Relaxed structures: P4mm PbTiO3(100) on P-4m2 InGaAs2(100) [zincblende (110)]

3 cells of PbTiO3(100) on 2 of InGaAs2(100), with [001] along [010]; the film is strained by +1.5% and −0.1% in the plane and −0.4% along its normal. The learned potential PET-MAD placed the film on the substrate, for up to three pairs of terminations. DFT then relaxed up to 6 Å on each side of the interface, with the rest of the substrate held and the rest of the film rigid, and the same atoms of each slab alone.

The interface (24 As, 12 Ga, 12 In, 45 O, 15 Pb and 15 Ti atoms), relaxed in r2SCAN+rVV10:
123
Lattice="4.1287 0 0 0 11.8581 0 0 0 56" pbc="T T F"
As 4.125 1.472 6.555
As 4.125 7.401 6.555
Ga 2.061 2.571 7.324
Ga 2.061 8.5 7.324
In 0.001 0.029 8.79
In 0.001 5.958 8.79
As 2.063 4.346 8.984
As 2.063 10.274 8.984
As 0.002 1.565 10.96
Ga 2.066 2.944 11.026
As 0.002 7.494 10.96
Ga 2.066 8.873 11.026
In 0 0 13.062
As 2.064 4.327 13.062
In 0 5.929 13.062
As 2.064 10.256 13.062
As 0 1.602 15.126
Ga 2.064 2.965 15.126
As 0 7.531 15.126
Ga 2.064 8.893 15.126
In 0 0 17.19
As 2.064 4.327 17.19
In 0 5.929 17.19
As 2.064 10.256 17.19
As 0 1.602 19.255
Ga 2.064 2.965 19.255
As 0 7.531 19.255
Ga 2.064 8.893 19.255
In 0 0 21.319
As 2.064 4.327 21.319
In 0 5.929 21.319
As 2.064 10.256 21.319
As 0 1.602 23.383
Ga 2.064 2.965 23.383
As 0 7.531 23.383
Ga 2.064 8.893 23.383
As 2.068 4.442 25.352
In 0.001 11.8 25.426
In 0.003 6.025 25.522
As 2.065 10.182 25.482
As 4.127 1.762 27.331
Ga 2.06 3.097 27.365
Ga 2.065 8.82 27.582
As 0.001 7.439 27.759
In 0.047 11.84 29.146
As 2.114 10.385 29.468
As 2.068 4 29.602
In 4.128 5.569 29.707
O 0.077 6.548 31.693
O 2.106 0.784 31.976
Ti 1.851 2.635 32.082
O 0.082 2.726 32.1
O 2.088 8.573 32.116
Ti 1.833 10.412 32.103
O 0.074 10.582 32.128
Ti 1.875 6.601 32.227
O 2.122 4.755 32.268
Pb 3.803 0.683 33.744
Pb 3.816 4.535 33.934
O 2.173 2.688 33.988
O 2.076 6.716 34.012
O 2.182 10.607 33.995
Pb 3.769 8.703 34.068
O 0.077 2.702 35.929
Ti 1.847 2.711 35.934
O 2.146 4.675 35.934
O 2.161 8.624 35.94
O 0.071 10.573 35.918
Ti 1.85 10.679 35.949
O 2.13 0.714 35.962
O 0.062 6.659 35.964
Ti 1.829 6.663 35.978
Pb 3.754 0.831 37.871
O 2.163 2.659 37.873
Pb 3.754 4.784 37.871
O 2.163 6.612 37.873
Pb 3.754 8.736 37.871
O 2.163 10.565 37.873
O 2.144 0.699 39.813
O 0.066 2.638 39.815
Ti 1.841 2.775 39.811
O 2.144 4.652 39.813
O 0.066 6.59 39.815
Ti 1.841 6.728 39.811
O 2.144 8.604 39.813
O 0.066 10.543 39.815
Ti 1.841 10.681 39.811
Pb 3.754 0.831 41.751
O 2.163 2.659 41.754
Pb 3.754 4.784 41.751
O 2.163 6.612 41.754
Pb 3.754 8.736 41.751
O 2.163 10.565 41.754
O 2.144 0.699 43.693
O 0.066 2.638 43.696
Ti 1.841 2.775 43.692
O 2.144 4.652 43.693
O 0.066 6.59 43.696
Ti 1.841 6.728 43.692
O 2.144 8.604 43.693
O 0.066 10.543 43.696
Ti 1.841 10.681 43.692
Pb 3.733 0.799 45.589
O 2.175 2.669 45.614
Pb 3.733 4.752 45.589
O 2.175 6.622 45.614
Pb 3.733 8.705 45.589
O 2.175 10.574 45.614
O 2.173 0.713 47.579
O 0.054 2.663 47.596
Ti 1.829 2.712 47.61
O 2.173 4.666 47.579
O 0.054 6.616 47.596
Ti 1.829 6.664 47.61
O 2.173 8.618 47.579
O 0.054 10.569 47.596
Ti 1.829 10.617 47.61
Pb 3.569 0.772 49.425
O 2.203 2.691 49.448
Pb 3.569 4.725 49.425
O 2.203 6.644 49.448
Pb 3.569 8.678 49.425
O 2.203 10.597 49.448

The strained slab of P4mm PbTiO3(100) alone (45 O, 15 Pb and 15 Ti atoms), relaxed in r2SCAN+rVV10:
75
Lattice="4.1287 0 0 0 11.8581 0 0 0 30.72" pbc="T T F"
O 2.128 0.712 6.662
O 0.095 2.701 6.739
O 2.127 4.66 6.673
O 0.092 6.648 6.736
O 2.127 8.611 6.671
O 0.096 10.601 6.732
Ti 1.862 2.745 6.824
Ti 1.865 6.706 6.823
Ti 1.864 10.671 6.821
Pb 3.826 0.782 8.504
Pb 3.837 4.733 8.452
Pb 3.837 8.689 8.452
O 2.134 2.684 8.623
O 2.133 6.644 8.62
O 2.135 10.604 8.618
O 2.144 0.72 10.567
O 0.071 2.7 10.569
Ti 1.842 2.784 10.601
O 2.137 4.673 10.573
O 0.073 6.659 10.573
Ti 1.841 6.732 10.599
O 2.139 8.63 10.571
O 0.072 10.614 10.568
Ti 1.842 10.677 10.601
Pb 3.758 0.842 12.498
O 2.167 2.671 12.501
Pb 3.758 4.795 12.498
O 2.167 6.623 12.501
Pb 3.758 8.748 12.498
O 2.167 10.576 12.501
O 2.148 0.71 14.44
O 0.07 2.649 14.442
Ti 1.845 2.787 14.438
O 2.148 4.663 14.44
O 0.07 6.601 14.442
Ti 1.845 6.739 14.438
O 2.148 8.616 14.44
O 0.07 10.554 14.442
Ti 1.845 10.692 14.438
Pb 3.758 0.842 16.379
O 2.167 2.671 16.381
Pb 3.758 4.795 16.379
O 2.167 6.623 16.381
Pb 3.758 8.748 16.379
O 2.167 10.576 16.381
O 2.148 0.71 18.321
O 0.07 2.649 18.323
Ti 1.845 2.787 18.319
O 2.148 4.663 18.321
O 0.07 6.601 18.323
Ti 1.845 6.739 18.319
O 2.148 8.616 18.321
O 0.07 10.554 18.323
Ti 1.845 10.692 18.319
Pb 3.737 0.81 20.216
O 2.179 2.68 20.242
Pb 3.737 4.763 20.216
O 2.179 6.633 20.242
Pb 3.737 8.716 20.216
O 2.179 10.586 20.242
O 2.177 0.724 22.206
O 0.058 2.675 22.224
Ti 1.833 2.723 22.237
O 2.177 4.677 22.206
O 0.058 6.628 22.224
Ti 1.833 6.675 22.237
O 2.177 8.63 22.206
O 0.058 10.58 22.224
Ti 1.833 10.628 22.237
Pb 3.573 0.784 24.052
O 2.207 2.703 24.076
Pb 3.573 4.736 24.052
O 2.207 6.655 24.076
Pb 3.573 8.689 24.052
O 2.207 10.608 24.076

The interface (24 As, 12 Ga, 12 In, 45 O, 15 Pb and 15 Ti atoms), relaxed in r2SCAN+rVV10:
123
Lattice="4.1287 0 0 0 11.8581 0 0 0 56" pbc="T T F"
As 2.058 4.101 6.594
As 2.058 10.031 6.594
In 4.123 5.509 7.233
In 4.123 11.438 7.233
As 0 1.605 8.841
Ga 2.066 2.978 8.794
As 0 7.534 8.841
Ga 2.066 8.907 8.794
As 2.065 4.307 10.91
In 0.001 5.923 10.933
As 2.065 10.236 10.91
In 0.001 11.852 10.933
As 0 1.602 12.982
Ga 2.064 2.965 12.982
As 0 7.531 12.982
Ga 2.064 8.893 12.982
In 0 0 15.047
As 2.064 4.327 15.047
In 0 5.929 15.047
As 2.064 10.256 15.047
As 0 1.602 17.111
Ga 2.064 2.965 17.111
As 0 7.531 17.111
Ga 2.064 8.893 17.111
In 0 0 19.175
As 2.064 4.327 19.175
In 0 5.929 19.175
As 2.064 10.256 19.175
As 0 1.602 21.24
Ga 2.064 2.965 21.24
As 0 7.531 21.24
Ga 2.064 8.893 21.24
In 0 0 23.304
As 2.064 4.327 23.304
In 0 5.929 23.304
As 2.064 10.256 23.304
As 0.002 1.693 25.319
Ga 2.068 8.802 25.287
Ga 2.066 3.038 25.433
As 0.003 7.42 25.451
As 2.065 10.441 27.123
In 0 0.142 27.384
In 4.127 5.803 27.597
As 2.063 4.185 27.681
Ga 2.102 8.806 28.827
As 0.035 7.713 29.45
As 0.011 1.232 29.721
Ga 2.075 2.618 29.769
O 2.127 3.643 31.43
O 4.116 5.735 32.005
O 4.115 9.813 32.013
Ti 3.9 3.756 32.136
Ti 3.855 7.564 32.07
O 2.095 7.734 32.094
Ti 3.882 11.651 32.078
O 2.106 11.766 32.109
O 0.022 1.954 32.292
Pb 1.727 9.666 33.679
Pb 1.738 1.666 33.943
O 4.048 3.953 33.939
Pb 1.65 5.84 34.047
O 0.074 7.756 33.959
O 0.071 11.751 33.983
O 0.026 1.883 35.893
Ti 3.848 3.762 35.928
O 2.073 3.858 35.911
O 0.056 5.824 35.911
O 2.09 7.751 35.879
Ti 3.866 7.768 35.911
O 0.011 9.749 35.927
Ti 3.871 11.64 35.899
O 2.092 11.752 35.899
Pb 1.644 1.746 37.832
O 0.053 3.87 37.834
Pb 1.644 5.698 37.832
O 0.053 7.822 37.834
Pb 1.644 9.651 37.832
O 0.053 11.775 37.834
O 0.034 1.877 39.774
Ti 3.859 3.754 39.772
O 2.084 3.892 39.776
O 0.034 5.83 39.774
Ti 3.859 7.707 39.772
O 2.084 7.844 39.776
O 0.034 9.783 39.774
Ti 3.859 11.659 39.772
O 2.084 11.797 39.776
Pb 1.644 1.746 41.712
O 0.053 3.87 41.715
Pb 1.644 5.698 41.712
O 0.053 7.822 41.715
Pb 1.644 9.651 41.712
O 0.053 11.775 41.715
O 0.034 1.877 43.654
Ti 3.859 3.754 43.653
O 2.084 3.892 43.657
O 0.034 5.83 43.654
Ti 3.859 7.707 43.653
O 2.084 7.844 43.657
O 0.034 9.783 43.654
Ti 3.859 11.659 43.653
O 2.084 11.797 43.657
Pb 1.622 1.777 45.55
Pb 1.622 5.73 45.55
Pb 1.622 9.683 45.55
O 0.065 3.86 45.575
O 0.065 7.813 45.575
O 0.065 11.765 45.575
O 0.062 1.863 47.539
O 0.062 5.816 47.539
O 0.062 9.769 47.539
Ti 3.847 3.818 47.571
O 2.072 3.866 47.557
O 2.072 7.818 47.557
Ti 3.847 7.77 47.571
Ti 3.847 11.723 47.571
O 2.072 11.771 47.557
Pb 1.458 1.804 49.386
O 0.092 3.838 49.409
Pb 1.458 5.757 49.386
O 0.092 7.791 49.409
Pb 1.458 9.709 49.386
O 0.092 11.743 49.409

The interface (24 As, 12 Ga, 12 In, 45 O, 15 Pb and 15 Ti atoms), relaxed in r2SCAN+rVV10:
123
Lattice="4.1287 0 0 0 11.8581 0 0 0 57.6" pbc="T T F"
As 4.125 1.472 7.227
As 4.125 7.401 7.227
Ga 2.061 2.571 7.996
Ga 2.061 8.5 7.996
In 0.001 0.029 9.462
In 0.001 5.958 9.462
As 2.063 4.346 9.657
As 2.063 10.274 9.657
As 0.002 1.565 11.633
As 0.002 7.494 11.633
Ga 2.066 2.944 11.698
Ga 2.066 8.873 11.698
In 0 0 13.734
As 2.064 4.327 13.734
In 0 5.929 13.734
As 2.064 10.256 13.734
As 0 1.602 15.798
Ga 2.064 2.965 15.798
As 0 7.531 15.798
Ga 2.064 8.893 15.798
In 0 0 17.863
As 2.064 4.327 17.863
In 0 5.929 17.863
As 2.064 10.256 17.863
As 0 1.602 19.927
Ga 2.064 2.965 19.927
As 0 7.531 19.927
Ga 2.064 8.893 19.927
In 0 0 21.991
As 2.064 4.327 21.991
In 0 5.929 21.991
As 2.064 10.256 21.991
As 0 1.602 24.055
Ga 2.064 2.965 24.055
As 0 7.531 24.055
Ga 2.064 8.893 24.055
As 2.068 4.418 26.026
As 2.065 10.203 26.13
In 0.001 11.82 26.087
In 0.003 6.015 26.227
Ga 2.071 3.07 28.04
As 0.008 1.704 28.076
Ga 2.065 8.835 28.215
As 0.001 7.461 28.452
In 0.015 11.586 29.692
As 2.06 4.135 30.189
As 2.087 10.176 30.278
In 4.124 5.659 30.543
O 0.207 5.988 32.72
Pb 1.72 8.002 32.939
O 0.284 1.852 33.012
O 0.258 9.861 33.019
Pb 1.894 3.631 33.072
Pb 1.734 11.74 33.073
O 2.269 5.896 34.719
Ti 4.036 5.873 34.68
O 0.184 3.909 34.797
O 0.247 7.825 34.798
O 2.238 9.777 34.835
O 2.254 1.866 34.885
Ti 4.052 1.882 34.858
Ti 4.032 9.806 34.857
O 0.218 11.773 34.928
O 0.227 5.855 36.742
O 0.265 1.911 36.805
Pb 1.782 3.988 36.793
Pb 1.795 7.843 36.791
O 0.25 9.76 36.805
Pb 1.827 11.839 36.851
O 2.265 1.846 38.714
Ti 4.039 1.984 38.711
O 0.214 3.86 38.712
O 2.265 5.798 38.714
Ti 4.039 5.936 38.711
O 0.214 7.813 38.712
O 2.265 9.751 38.714
Ti 4.039 9.889 38.711
O 0.214 11.765 38.712
Pb 1.824 0.039 40.651
O 0.233 1.868 40.653
Pb 1.824 3.992 40.651
O 0.233 5.821 40.653
Pb 1.824 7.945 40.651
O 0.233 9.773 40.653
O 2.265 1.846 42.595
Ti 4.039 1.984 42.591
O 0.214 3.86 42.593
O 2.265 5.798 42.595
Ti 4.039 5.936 42.591
O 0.214 7.813 42.593
O 2.265 9.751 42.595
Ti 4.039 9.889 42.591
O 0.214 11.765 42.593
Pb 1.824 0.039 44.531
O 0.233 1.868 44.534
Pb 1.824 3.992 44.531
O 0.233 5.821 44.534
Pb 1.824 7.945 44.531
O 0.233 9.773 44.534
Ti 4.035 1.98 46.435
Ti 4.035 5.933 46.435
Ti 4.035 9.886 46.435
O 2.269 1.896 46.459
O 0.21 3.867 46.456
O 2.269 5.849 46.459
O 0.21 7.819 46.456
O 2.269 9.802 46.459
O 0.21 11.772 46.456
O 0.198 1.882 48.408
O 0.198 5.834 48.408
O 0.198 9.787 48.408
Pb 1.893 3.948 48.558
Pb 1.893 7.901 48.558
Pb 1.893 11.854 48.558
Ti 4.051 1.967 50.209
Ti 4.051 5.92 50.209
Ti 4.051 9.872 50.209
O 2.281 1.895 50.303
O 2.281 5.847 50.303
O 2.281 9.8 50.303
O 0.181 3.854 50.375
O 0.181 7.806 50.375
O 0.181 11.759 50.375

The strained slab of P4mm PbTiO3(100) alone (45 O, 15 Pb and 15 Ti atoms), relaxed in r2SCAN+rVV10:
75
Lattice="4.1287 0 0 0 11.8581 0 0 0 30.72" pbc="T T F"
O 0.263 1.894 6.652
Pb 1.638 3.922 6.678
O 0.263 5.846 6.652
Pb 1.637 7.875 6.678
O 0.263 9.799 6.652
Pb 1.638 11.828 6.678
O 2.248 1.87 8.503
Ti 4.031 1.917 8.49
O 0.243 3.87 8.524
O 2.248 5.822 8.503
Ti 4.031 5.869 8.49
O 0.243 7.823 8.525
O 2.248 9.775 8.503
Ti 4.031 9.822 8.49
O 0.243 11.776 8.524
O 0.246 1.874 10.482
Pb 1.807 3.95 10.509
O 0.246 5.827 10.482
Pb 1.807 7.903 10.509
O 0.246 9.779 10.482
Pb 1.807 11.856 10.509
O 2.267 1.839 12.408
Ti 4.042 1.977 12.404
O 0.217 3.853 12.405
O 2.267 5.792 12.408
Ti 4.042 5.93 12.404
O 0.217 7.806 12.405
O 2.267 9.745 12.408
Ti 4.042 9.882 12.404
O 0.217 11.759 12.405
Pb 1.827 0.033 14.344
O 0.236 1.861 14.347
Pb 1.827 3.985 14.344
O 0.236 5.814 14.347
Pb 1.827 7.938 14.344
O 0.236 9.767 14.347
O 2.267 1.839 16.288
Ti 4.042 1.977 16.284
O 0.217 3.853 16.286
O 2.267 5.792 16.288
Ti 4.042 5.93 16.284
O 0.217 7.806 16.286
O 2.267 9.745 16.288
Ti 4.042 9.882 16.284
O 0.217 11.759 16.286
Pb 1.827 0.033 18.225
O 0.236 1.861 18.227
Pb 1.827 3.985 18.225
O 0.236 5.814 18.227
Pb 1.827 7.938 18.225
O 0.236 9.767 18.227
Ti 4.038 1.973 20.129
O 0.212 3.86 20.149
Ti 4.038 5.926 20.129
O 0.212 7.813 20.149
Ti 4.038 9.879 20.129
O 0.212 11.765 20.149
O 2.271 1.89 20.152
O 2.271 5.842 20.152
O 2.271 9.795 20.152
O 0.201 1.875 22.101
O 0.201 5.828 22.101
O 0.201 9.78 22.101
Pb 1.895 3.942 22.251
Pb 1.895 7.894 22.251
Pb 1.895 11.847 22.251
Ti 4.053 1.96 23.903
Ti 4.053 5.913 23.903
Ti 4.053 9.866 23.903
O 2.283 1.888 23.996
O 2.283 5.841 23.996
O 2.283 9.793 23.996
O 0.183 3.847 24.068
O 0.183 7.8 24.068
O 0.183 11.752 24.068
